Crystal record: KHSe (Ama2)

This crystal was built from NaHSe (Ama2; itself a constructed crystal) by replacing Na by K.

PBEsol: plane-wave DFT (Quantum ESPRESSO), gave the structure
HSE06: hybrid DFT (VASP), at the PBEsol geometry
PET-MAD-S 1.6: machine-learned potential, relaxed for itself
MGGAC: meta-GGA DFT (VASP), at the PBEsol geometry

Computing times, on virtual CPUs of a shared Intel Xeon server
Method | k-points | One run
PBEsol (Quantum ESPRESSO) | 3×5×5 | 2.9 min on 1 CPU
MGGAC (VASP) | 3×5×5 | not given
HSE06 (VASP) | 2×3×3 | not given
RS-DDH (VASP) | 2×3×3 | not given
PET-MAD-S 1.6 | n/a | under 1 s on 1 CPU
One run is the wall time to compute the 6-atom cell from scratch, at fixed geometry with those k-points, plus any analysis of its bands, orbitals and charges, which differs between methods. One run of RS-DDH (VASP) leaves out the run for its permittivity.

MGGAC is a meta-GGA whose exchange comes from a model hole and depends on the kinetic energy density alone.

The crystal is orthorhombic (Ama2). Its primitive cell in extended XYZ format, in Å:
6
Lattice="8.7938 0 0 0 3.4867 3.3218 0 -3.4867 3.3218" pbc="T T T"
H 2.198 0.685 2.775
H 6.595 -0.685 2.775
K 0 0 0.027
K 4.397 0 0.027
Se 2.198 1.721 1.709
Se 6.595 -1.721 1.709

K has 4 Se at 3.26 Å.

Band gap (eV): PBEsol gives 2.58, HSE06 gives 3.63, MGGAC gives 3.66
Formation energy (eV/atom): PBEsol gives −0.642, PET-MAD-S 1.6 gives −0.743
Volume per atom (Å³): PBEsol gives 33.95, PET-MAD-S 1.6 gives 34.72
Mean static permittivity: PBEsol gives 4.9
Harmonic-mean electron mass (m_e): PBEsol gives 0.452, MGGAC gives 0.504
Long-wavelength refractive index: PBEsol gives 1.57

In PBEsol the gap is indirect; the valence edge is mainly Se p; the conduction edge is mainly K s. The hybrid RS-DDH in the program VASP disagrees on the band gap, giving 5.35 eV. PBEsol in the program GPAW has no result, as its relaxation didn't settle in 14 steps. LDA in the program GPAW has no result, as its cell changes shape by over a third as it relaxes.

At 0 K, PBEsol finds almost no stiffness against one strain.